Relaxed point defects in Na8Mg9Al6SiP16 (P1)

Each is one defect in a periodic cell, named by the atoms that it adds and removes. Nearby atoms may have rearranged, and its site needn't be the most stable one. Unless it was free, the lattice is the bulk crystal's, which may come from another functional.

One interstitial Mg atom (Al12Mg19Na16P32Si2, charge +2), relaxed in r2SCAN:
81
Lattice="0.0175 8.2489 -7.1147 -0.0251 8.2747 7.1369 14.1435 -0.0164 -0.0018" pbc="T T T"
P 4.237 7.081 -5.199
P 11.173 7.119 -5.23
P 7.512 9.187 -5.113
P 0.58 9.357 -5.146
Mg 13.613 7.181 -4.63
Mg 2.985 9.226 -4.616
Al 9.992 5.24 -4.523
Al 6.525 7.153 -4.455
Mg 9.933 9.184 -4.545
Al 7.569 9.316 -2.681
Al 0.608 9.416 -2.726
Si 4.113 11.316 -2.723
Al 11.154 11.269 -2.669
Mg 0.61 5.137 -2.622
Mg 7.665 5.051 -2.565
Mg 4.19 7.249 -2.623
Mg 11.264 7.253 -2.602
Mg 7.655 13.419 -2.607
Mg 0.637 13.336 -2.407
P 10.172 4.946 -2.069
P 13.355 2.978 -1.977
P 3.049 5.045 -1.992
P 6.606 7.281 -1.985
P 2.945 9.481 -1.975
P 6.282 11.269 -1.965
P 3.121 13.248 -2.038
P 10.104 13.282 -1.979
P 6.374 2.966 -1.92
P 13.738 7.369 -1.92
P 9.88 9.364 -1.911
P 13.46 11.249 -1.904
Na 2.27 7.182 -0.153
Na 5.362 0.949 -0.024
Na 8.737 3.042 0.033
Na 12.063 4.651 -0.028
Na 5.388 5.193 -0.008
Na 8.78 7.272 0.027
Na 12.045 9.72 -0.018
Na 1.807 11.364 0.049
Na 5.368 13.452 0.014
Na 12.317 1.028 0.126
Na 1.779 3.092 0.052
Na 5.327 9.299 0.072
Na 8.711 11.362 0.052
Na 12.368 13.422 0.062
Na 1.867 15.518 0.099
Na 8.756 15.489 0.077
Mg 13.55 7.199 0.485
P 7.85 5.175 1.863
P 4.12 7.162 1.908
P 7.643 9.331 1.946
P 0.748 13.429 1.892
P 7.696 13.512 1.947
P 11.091 3.094 2.025
P 0.595 5.37 1.974
P 11.385 7.061 1.982
P 0.361 9.122 2.038
P 4.015 11.395 2.012
P 4.025 3.239 2.086
P 11.09 11.466 2.089
Mg 6.503 3.176 2.509
Mg 10.013 9.202 2.544
Mg 13.569 11.405 2.529
Mg 13.523 3.185 2.582
Al 2.939 5.296 2.629
Mg 6.55 7.2 2.58
Mg 2.847 9.223 2.569
Mg 6.442 11.409 2.572
Al 10.046 5.114 2.668
Al 2.981 13.412 2.657
Al 13.559 7.151 3.065
Al 7.595 9.355 4.39
Si 11.142 11.294 4.386
Mg 4.215 7.298 4.526
Al 4.07 11.293 4.46
Al 0.493 9.326 4.557
Mg 11.162 7.259 4.704
P 6.627 7.366 5.223
P 2.782 9.384 5.209
P 9.966 9.488 5.156
P 13.64 7.296 5.376

One interstitial Si atom (Al12Mg18Na16P32Si3, charge +3, atomic moments summing to 0.5 μB), loosely relaxed in r2SCAN:
81
Lattice="0.0175 8.2489 -7.1147 -0.0251 8.2747 7.1369 14.1435 -0.0164 -0.0018" pbc="T T T"
P 4.242 7.078 -5.194
P 11.18 7.122 -5.2
P 7.512 9.19 -5.119
P 0.584 9.358 -5.114
Mg 13.618 7.178 -4.718
Mg 3 9.22 -4.605
Al 9.992 5.234 -4.51
Al 6.533 7.152 -4.454
Mg 9.93 9.195 -4.543
Al 7.565 9.318 -2.689
Al 0.631 9.438 -2.703
Si 4.115 11.317 -2.728
Al 11.15 11.269 -2.678
Mg 7.663 5.049 -2.564
Mg 0.607 5.125 -2.612
Mg 4.199 7.244 -2.616
Mg 11.261 7.252 -2.581
Mg 7.653 13.423 -2.621
Mg 0.647 13.333 -2.349
P 10.176 4.944 -2.058
P 13.357 2.955 -2.008
P 3.044 5.045 -1.986
P 6.611 7.282 -1.988
P 2.957 9.481 -1.965
P 6.28 11.275 -1.975
P 3.121 13.257 -2.05
P 10.105 13.285 -1.998
P 6.363 2.964 -1.927
P 9.88 9.372 -1.915
P 13.457 11.258 -1.906
P 13.757 7.387 -1.746
Na 2.27 7.181 -0.161
Na 5.38 0.942 -0.027
Na 8.738 3.048 0.026
Na 1.808 3.089 0.043
Na 12.115 4.745 -0.031
Na 5.396 5.194 -0.022
Na 8.754 7.287 0.01
Na 12.04 9.647 -0.034
Na 1.846 11.37 0.034
Na 8.706 11.358 0.046
Na 5.386 13.461 0.01
Na 12.277 1.07 0.137
Na 5.334 9.3 0.062
Na 12.315 13.383 0.07
Na 1.926 15.491 0.096
Na 8.736 15.49 0.088
Si 13.593 7.215 0.6
P 7.854 5.183 1.846
P 0.578 5.415 1.927
P 4.128 7.166 1.893
P 0.333 9.031 1.916
P 7.637 9.335 1.937
P 0.746 13.413 1.912
P 7.703 13.509 1.946
P 11.098 3.103 2.006
P 11.402 7.083 1.975
P 4.002 11.39 2.008
P 4.017 3.244 2.081
P 11.092 11.462 2.085
Mg 6.505 3.181 2.497
Mg 2.844 9.21 2.541
Mg 9.999 9.22 2.542
Mg 13.563 11.37 2.499
Mg 13.513 3.192 2.578
Al 2.958 5.308 2.618
Mg 6.558 7.203 2.572
Mg 6.437 11.412 2.564
Al 10.04 5.104 2.652
Al 2.988 13.413 2.667
Al 13.527 7.135 3.12
Al 7.583 9.357 4.38
Si 11.129 11.294 4.383
Mg 4.229 7.297 4.51
Al 4.067 11.299 4.45
Al 0.488 9.305 4.641
Mg 11.126 7.271 4.748
P 6.629 7.366 5.218
P 2.771 9.373 5.179
P 9.957 9.492 5.154
P 13.621 7.285 5.413

P in place of one Na atom (Al12Mg18Na15P33Si2, charge -3, atomic moments summing to 0.4 μB), loosely relaxed in r2SCAN:
80
Lattice="0.0175 8.2489 -7.1147 -0.0251 8.2747 7.1369 14.1435 -0.0164 -0.0018" pbc="T T T"
P 4.22 7.1 -5.139
P 11.09 7.117 -5.092
P 7.515 9.211 -5.064
P 0.587 9.731 -4.877
Mg 13.638 7.407 -4.739
Mg 2.936 9.261 -4.565
Mg 9.974 9.272 -4.524
Al 2.981 5.153 -4.388
Al 9.988 5.257 -4.356
Al 6.508 7.185 -4.398
Mg 0.37 12.66 -3.24
Si 4.123 11.338 -2.72
Al 4.059 3.051 -2.58
Si 11.102 3.054 -2.586
Mg 0.548 5.26 -2.552
Mg 11.275 7.298 -2.572
Al 7.606 9.355 -2.626
Al 0.445 9.518 -2.559
Al 11.265 11.332 -2.624
Mg 7.719 13.477 -2.556
Mg 7.659 5.089 -2.466
Mg 4.139 7.303 -2.523
P 2.956 13.175 -2.15
P 10.179 13.384 -1.965
P 13.309 3.049 -1.852
P 10.138 4.992 -1.882
P 3.036 5.096 -1.925
P 6.591 7.327 -1.931
P 13.674 7.416 -1.912
P 9.879 9.434 -1.875
P 2.952 9.516 -1.941
P 6.312 11.308 -1.92
P 6.359 2.998 -1.839
P 13.35 11.26 -1.574
Na 5.296 0.978 0.045
Na 1.79 7.39 -0.043
Na 12.301 9.206 0.023
Na 1.67 11.426 0.041
Na 5.315 13.448 0.04
Na 1.726 15.219 -0.029
Na 8.859 3.116 0.13
Na 1.868 3.18 0.128
Na 5.319 5.268 0.076
Na 12.404 5.338 0.058
Na 8.881 7.329 0.112
Na 8.871 11.398 0.124
Na 12.525 13.483 0.104
Na 8.933 15.505 0.052
Na 5.195 9.355 0.151
Mg 12.859 2.029 0.654
P 0.693 5.291 1.553
P 0.442 9.312 1.648
P 7.843 5.247 1.93
P 4.055 7.248 1.949
P 11.321 7.187 2.02
P 7.622 9.368 2.015
P 0.74 13.465 2.025
P 7.687 13.531 2.036
P 11.125 3.206 2.073
P 4.094 3.252 2.084
P 3.994 11.406 2.114
P 11.107 11.503 2.261
Al 13.754 7.252 2.353
Al 2.843 5.327 2.523
Mg 6.535 3.217 2.557
Mg 6.475 7.246 2.64
Mg 13.635 11.323 2.623
Al 10.105 5.247 2.704
Mg 10.018 9.237 2.663
Mg 2.643 9.265 2.705
Mg 6.417 11.439 2.655
Mg 4.083 7.265 4.549
Al 7.594 9.384 4.469
P 0.102 6.928 4.583
Mg 11.596 7.327 4.77
Al 0.338 9.165 5.234
P 9.921 9.486 5.245
P 6.557 7.382 5.279
P 2.77 9.42 5.343
P 13.094 8.026 6.796

Mg in place of one P atom (Al12Mg19Na16P31Si2, charge -2, atomic moments summing to 0.2 μB), relaxed in r2SCAN:
80
Lattice="0.0175 8.2489 -7.1147 -0.0251 8.2747 7.1369 14.1435 -0.0164 -0.0018" pbc="T T T"
P 4.195 7.089 -5.164
P 11.178 7.163 -5.207
P 0.579 9.346 -5.199
P 7.515 9.143 -5.083
Mg 13.61 7.197 -4.55
Mg 2.965 9.251 -4.602
Al 10.039 5.285 -4.443
Al 6.475 7.162 -4.382
Mg 9.95 9.252 -4.305
Al 0.59 9.381 -2.745
Si 4.055 11.382 -2.701
Mg 0.578 5.138 -2.624
Al 11.245 11.245 -2.575
Mg 7.681 13.37 -2.581
Mg 7.698 5.083 -2.516
Mg 4.059 7.244 -2.546
Mg 11.328 7.218 -2.511
Al 7.513 9.303 -2.549
Mg 0.63 13.402 -2.547
P 13.353 2.978 -1.971
P 10.21 4.939 -2.004
P 3.005 4.999 -1.979
P 2.906 9.518 -1.978
P 3.088 13.325 -2.023
P 6.406 2.955 -1.903
P 6.457 7.215 -1.946
P 13.809 7.34 -1.927
P 6.182 11.273 -1.939
P 13.591 11.295 -1.917
P 10.123 13.335 -1.949
Mg 9.869 9.323 -1.351
Na 12.624 9.194 -0.056
Na 5.387 0.923 -0.013
Na 1.71 3.1 0.041
Na 12.39 5.147 0.022
Na 5.331 5.172 -0.007
Na 8.856 6.901 0.024
Na 1.749 7.229 0.046
Na 5.319 9.269 0.047
Na 1.75 11.399 0.021
Na 5.339 13.478 0.031
Na 12.373 13.456 0.005
Na 1.762 15.534 0.05
Na 12.273 1.04 0.094
Na 8.861 2.994 0.074
Na 8.696 11.62 0.131
Na 8.845 15.546 0.081
P 7.837 5.101 1.923
P 0.648 5.296 1.936
P 4.104 7.163 1.879
P 7.597 9.327 1.946
P 0.735 13.436 1.88
P 11.13 3.128 1.975
P 11.306 7.04 1.959
P 0.445 9.206 2.033
P 4.041 11.422 2.022
P 7.705 13.546 2.012
P 4.017 3.254 2.089
P 11.089 11.495 2.105
Mg 10.027 9.211 2.317
Mg 13.543 11.412 2.527
Mg 6.49 3.101 2.573
Mg 13.537 3.177 2.578
Al 2.916 5.301 2.625
Mg 6.552 7.165 2.572
Mg 2.883 9.249 2.572
Mg 6.467 11.424 2.606
Al 10.088 5.096 2.708
Al 13.554 7.165 2.698
Al 2.948 13.408 2.679
Al 7.627 9.33 4.377
Si 11.12 11.27 4.406
Mg 4.218 7.309 4.511
Mg 11.169 7.272 4.545
Al 0.497 9.345 4.468
Al 4.093 11.294 4.48
P 9.964 9.434 5.108
P 6.627 7.344 5.221
P 13.63 7.322 5.162
P 2.81 9.389 5.208

Mg in place of one Si atom (Al24Mg37Na32P64Si3, charge -2), relaxed in r2SCAN:
160
Lattice="0.0426 -0.0258 -14.2516 0.0075 -16.5236 -0.0222 -14.1184 -8.2583 -7.1351" pbc="T T T"
P -13.492 -23.722 -19.454
P -13.306 -11.374 -19.518
P -13.413 -19.53 -19.433
P -13.638 -15.608 -19.375
P -10.027 -21.582 -19.295
Mg -11.196 -15.567 -18.853
Mg -11.115 -7.312 -18.86
Al -11.131 -19.529 -18.763
Al -11.086 -11.39 -18.732
Al -13.498 -23.703 -17.005
Si -9.969 -21.739 -16.987
Al -6.465 -15.445 -17.004
Mg -6.427 -19.629 -16.874
Mg -9.867 -17.5 -16.874
Al -13.555 -15.473 -16.946
Al -9.99 -13.51 -16.943
Mg -13.483 -11.381 -16.885
Al -6.502 -7.221 -16.922
Mg -13.443 -19.714 -16.802
Mg -6.426 -11.475 -16.808
Mg -9.936 -9.282 -16.8
P -10.944 -19.81 -16.3
P -11.047 -11.495 -16.265
P -7.449 -17.429 -16.16
P -11.268 -15.412 -16.203
P -4.111 -15.302 -16.234
P -7.709 -13.562 -16.194
P -7.488 -9.247 -16.221
P -4.213 -7.16 -16.166
P -11.148 -7.044 -16.223
P -7.803 -5.269 -16.205
P -3.996 -3.241 -16.223
Na -1.686 -7.354 -14.271
Na -1.665 -3.082 -14.26
Na -12.307 -21.697 -14.219
Na -8.725 -19.55 -14.227
Na -5.285 -17.54 -14.199
Na -8.793 -15.472 -14.209
Na -1.732 -15.496 -14.197
Na -5.322 -13.466 -14.175
Na -12.282 -13.425 -14.156
Na -8.808 -11.416 -14.199
Na -1.685 -11.338 -14.245
Na -12.328 -9.358 -14.168
Na -5.259 -9.292 -14.187
Na -8.811 -7.271 -14.153
Na -5.299 -5.175 -14.191
Na -12.296 -17.452 -14.148
P -13.325 -19.611 -12.381
P -2.906 -17.664 -12.387
P -6.244 -11.374 -12.351
P -10.005 -9.376 -12.352
P -10.046 -21.627 -12.265
P -6.371 -19.518 -12.3
P -9.873 -17.658 -12.277
P -13.539 -15.475 -12.267
P -10.052 -13.283 -12.322
P -13.447 -11.26 -12.262
P -2.797 -9.435 -12.284
P -6.461 -7.2 -12.294
P -13.66 -23.855 -12.249
P -6.556 -15.579 -12.21
P -2.959 -13.392 -12.241
P -2.985 -5.059 -12.151
Mg -4.116 -15.573 -11.675
Mg -0.539 -13.375 -11.679
Mg -7.576 -9.354 -11.666
Mg -11.218 -7.287 -11.68
Mg -4.075 -7.303 -11.721
Mg -7.63 -5.104 -11.67
Mg -0.51 -5.12 -11.747
Mg -0.472 -1.081 -11.688
Al -11.096 -19.614 -11.593
Al -7.588 -17.587 -11.551
Mg -11.133 -15.465 -11.624
Mg -7.642 -13.366 -11.626
Al -4.025 -11.388 -11.576
Al -0.515 -9.368 -11.558
Al -4.095 -3.008 -11.62
Al -11.122 -11.308 -11.534
Al -6.484 -7.179 -9.851
Al -13.599 -23.718 -9.816
Al -10.019 -21.741 -9.81
Mg -2.765 -17.535 -9.751
Al -13.557 -15.516 -9.796
Al -6.427 -15.426 -9.75
Al -2.898 -13.511 -9.784
Si -2.919 -5.215 -9.844
Mg -6.416 -19.7 -9.678
Mg -13.523 -19.617 -9.746
Mg -9.997 -13.448 -9.691
Mg -6.375 -11.383 -9.7
Mg -2.862 -9.257 -9.668
Mg -9.932 -9.197 -9.716
Mg -9.987 -17.521 -9.648
Mg -13.508 -11.395 -9.639
P -3.905 -3.291 -9.155
P -11.075 -19.748 -9.116
P -7.486 -17.477 -9.103
P -3.92 -11.474 -9.103
P -11.103 -11.303 -9.075
P -0.413 -9.24 -9.092
P -4.108 -7.032 -9.093
P -0.744 -5.267 -9.092
P -11.32 -15.49 -8.996
P -4.107 -15.455 -9.043
P -0.61 -13.552 -9.036
P -7.562 -13.51 -8.991
P -7.463 -9.165 -9.031
P -11.309 -7.091 -9.041
P -7.727 -5.277 -9.032
P -0.356 -0.92 -9.028
Na -12.372 -17.523 -7.152
Na -1.679 -15.598 -7.155
Na -12.316 -13.397 -7.18
Na -8.792 -11.342 -7.197
Na -12.301 -9.303 -7.169
Na -12.378 -21.67 -7.102
Na -8.758 -19.567 -7.149
Na -5.248 -17.511 -7.104
Na -8.824 -15.459 -7.144
Na -5.321 -13.432 -7.13
Na -1.675 -11.32 -7.121
Na -5.305 -9.301 -7.093
Na -8.783 -7.318 -7.145
Na -5.276 -5.171 -7.079
Na -1.646 -3.088 -7.066
Na -1.715 -7.231 -7.033
P -6.276 -19.612 -5.261
P -10.011 -17.632 -5.253
P -2.979 -9.381 -5.252
P -2.837 -17.69 -5.176
P -6.48 -15.451 -5.192
P -6.413 -11.252 -5.181
P -9.891 -9.414 -5.17
P -10.078 -13.37 -5.142
P -6.614 -7.319 -5.106
P -2.993 -5.118 -5.101
P -3.008 -13.304 -5.035
Mg -7.584 -17.579 -4.568
Mg -4.098 -15.547 -4.619
Mg -7.658 -13.361 -4.592
Mg -0.532 -13.363 -4.61
Mg -4.173 -7.279 -4.557
Mg -7.609 -5.092 -4.596
Al -4.139 -11.264 -4.509
Mg -0.551 -9.338 -4.533
Mg -0.555 -5.117 -4.507
Al -7.618 -9.346 -4.435
Al -4.065 -3.12 -4.448
Al -0.561 -1.104 -4.408
Si -2.961 -13.459 -2.726
Mg -2.948 -17.507 -2.56
Mg -2.909 -9.263 -2.614
Al -2.956 -5.228 -2.644
P -0.785 -13.511 -1.972
P -3.979 -11.555 -2.041
P -0.529 -9.224 -1.893
P -0.686 -5.293 -1.885
P -0.53 -0.929 -1.95
